TaNbS2F4 (P4/mmm)

TaNbS2F4 was derived from TaSF2 (P4/mmm; itself a randomly generated crystal) by making a 1 + 1 superlattice of Ta and Nb (001) planes (on the ordered crystal's own axes).

How was it computed?
Structure relaxed by PBEsol in the program Quantum ESPRESSO. Relaxed separately: the machine-learned potential PET-MAD-S 1.6.

Computing times, on virtual CPUs of a shared server
Method | k-points | One run
PBEsol (Quantum ESPRESSO) | 9×9×4 | 2 min on 4 CPUs
r2SCAN+rVV10 (VASP) | 9×9×4 | not given
PET-MAD-S 1.6 | n/a | under 1 s on 1 CPU
One run is the wall time to compute the 8-atom cell from scratch, at fixed geometry with those k-points, plus any analysis of its bands, orbitals and charges, which differs between methods.

The density of states is a broadened average over interpolated bands, and can be 20% or more from the value at the Fermi level itself. The formation energy's elemental references include the S8 molecule.

Where are the atoms?
The crystal is tetragonal (P4/mmm). Its primitive cell in POSCAR format:
TaNbS2F4
1.0
4.05 0 0
0 4.05 0
0 0 9.3448
F S Nb Ta
4 2 1 1
Direct
0 0.5 0.25
0 0.5 0.75
0.5 0 0.25
0.5 0 0.75
0.5 0.5 0.998
0.5 0.5 0.502
0.5 0.5 0.25
0.5 0.5 0.75

What does the calculation predict?
Method | Formation energy (eV/atom) | Volume per atom (Å³) | Bulk modulus (GPa) | Density of states within 0.4 eV of E_F (states/eV per atom)
PBEsol | −2.047 | 19.16 | n/a | 0.44
PET-MAD-S 1.6 | −2.243 | 19.42 | 108 | n/a

It has no band gap in PBEsol, and the states at the Fermi level are mainly Nb d and Ta d.

What is known of its stability?
At 0 K, PET-MAD-S 1.6 finds no imaginary vibration in a supercell of 32 atoms.